Relaxed crystal structures

AgScSeS (R3m), relaxed in HSE06:
{"group": "R3m", "cell": {"a": 3.863, "c": 20.891}, "sites": [["Ag", "3a", 0, 0, 0], ["Sc", "3a", 0, 0, 0.1558], ["Se", "3a", 0, 0, 0.4118], ["S", "3a", 0, 0, 0.8829]]}

KScS2 (R-3m), relaxed in HSE06:
{"group": "R-3m", "cell": {"a": 3.826, "c": 21.786}, "sites": [["K", "3a", 0, 0, 0], ["Sc", "3b", 0, 0, 0.5], ["S", "6c", 0, 0, 0.2307]]}

RbScS2 (R-3m), relaxed in HSE06:
{"group": "R-3m", "cell": {"a": 3.852, "c": 22.717}, "sites": [["Rb", "3a", 0, 0, 0], ["Sc", "3b", 0, 0, 0.5], ["S", "6c", 0, 0, 0.2276]]}

CsScS2 (I-42d), relaxed in HSE06:
{"group": "I-42d", "cell": {"a": 7.428, "c": 9.888}, "sites": [["Sc", "4a", 0, 0, 0], ["Cs", "4b", 0, 0, 0.5], ["S", "8d", 0.1312, 0.25, 0.125]]}

CsScS2 (C2/c), relaxed in HSE06:
{"group": "C2/c", "cell": {"a": 8.909, "b": 11.821, "c": 6.557, "beta": 120.04}, "sites": [["Cs", "4e", 0, 0.3592, 0.25], ["Sc", "4e", 0, 0.9854, 0.25], ["S", "8f", 0.1758, 0.0998, 0.1401]]}

Cs2ScAlS4 (C2/c), relaxed in HSE06:
{"group": "C2/c", "cell": {"a": 11.089, "b": 11.105, "c": 16.292, "beta": 100.41}, "sites": [["Cs", "8f", 0.4632, 0.1926, 0.1103], ["Cs", "8f", 0.2097, 0.0582, 0.6026], ["Sc", "8f", 0.1059, 0.3127, 0.168], ["Al", "8f", 0.1389, 0.0661, 0.3331], ["S", "4e", 0, 0.9494, 0.25], ["S", "4e", 0, 0.4435, 0.25], ["S", "8f", 0.2263, 0.438, 0.0869], ["S", "8f", 0.2467, 0.183, 0.2589], ["S", "8f", 0.955, 0.1824, 0.0815]]}

Cs3ScSiS5 (C2/m), relaxed in HSE06:
{"group": "C2/m", "cell": {"a": 12.764, "b": 7.616, "c": 15.5, "beta": 88.48}, "sites": [["Cs", "4i", 0.3105, 0, 0.1438], ["Cs", "4i", 0.5799, 0, 0.3091], ["Cs", "4i", 0.1609, 0, 0.4452], ["Sc", "4i", 0.9668, 0, 0.1007], ["Si", "4i", 0.889, 0, 0.2909], ["S", "4g", 0, 0.2369, 0], ["S", "4i", 0.7969, 0, 0.1738], ["S", "4i", 0.0515, 0, 0.2404], ["S", "8j", 0.8606, 0.2317, 0.3595]]}

Cs3ScSiS5 (C2/m), relaxed in HSE06:
{"group": "C2/m", "cell": {"a": 14.543, "b": 7.278, "c": 13.839, "beta": 103.32}, "sites": [["Cs", "4i", 0.111, 0, 0.1719], ["Cs", "4i", 0.3489, 0, 0.5768], ["Cs", "4i", 0.378, 0, 0.0906], ["Sc", "4i", 0.0796, 0, 0.6051], ["Si", "4i", 0.2213, 0, 0.8021], ["S", "4i", 0.0935, 0, 0.4328], ["S", "4i", 0.1524, 0, 0.9182], ["S", "4i", 0.369, 0, 0.8362], ["S", "8j", 0.1729, 0.2362, 0.7035]]}

Cs2ScAlS4 (C2), relaxed in HSE06:
{"group": "C2", "cell": {"a": 7.814, "b": 12.495, "c": 6.025, "beta": 112.43}, "sites": [["Cs", "2a", 0, 0.36, 0], ["Cs", "2b", 0, 0.6533, 0.5], ["Sc", "2a", 0, 1, 0], ["Al", "2b", 0, 0.0097, 0.5], ["S", "4c", 0.1781, 0.1048, 0.8263], ["S", "4c", 0.8176, 0.9078, 0.6311]]}

Cs2ScGaS4 (C2), relaxed in HSE06:
{"group": "C2", "cell": {"a": 7.844, "b": 12.512, "c": 5.993, "beta": 112.25}, "sites": [["Cs", "2a", 0, 0.36, 0], ["Cs", "2b", 0, 0.652, 0.5], ["Sc", "2a", 0, -0.0004, 0], ["Ga", "2b", 0, 0.009, 0.5], ["S", "4c", 0.1806, 0.1054, 0.8309], ["S", "4c", 0.8162, 0.9053, 0.6338]]}

Cs5Sc2Ga3S10 (C2/c), relaxed in HSE06:
{"group": "C2/c", "cell": {"a": 7.816, "b": 12.476, "c": 29.933, "beta": 112.22}, "sites": [["Cs", "8f", -0.0106, 0.3541, 0.0473], ["Cs", "8f", 0.0006, 0.6432, 0.1494], ["Cs", "4e", 0, 0.3507, 0.25], ["Ga", "8f", -0.0006, 0.9958, 0.0494], ["Sc", "8f", 0.0009, 0.0034, 0.1501], ["Ga", "4e", 0, 0.9929, 0.25], ["S", "8f", 0.1718, 0.0982, 0.0185], ["S", "8f", 0.1853, 0.0973, 0.2236], ["S", "8f", 0.1844, 0.0984, 0.4229], ["S", "8f", 0.1829, 0.1003, 0.6157], ["S", "8f", 0.1801, 0.1036, 0.8163]]}
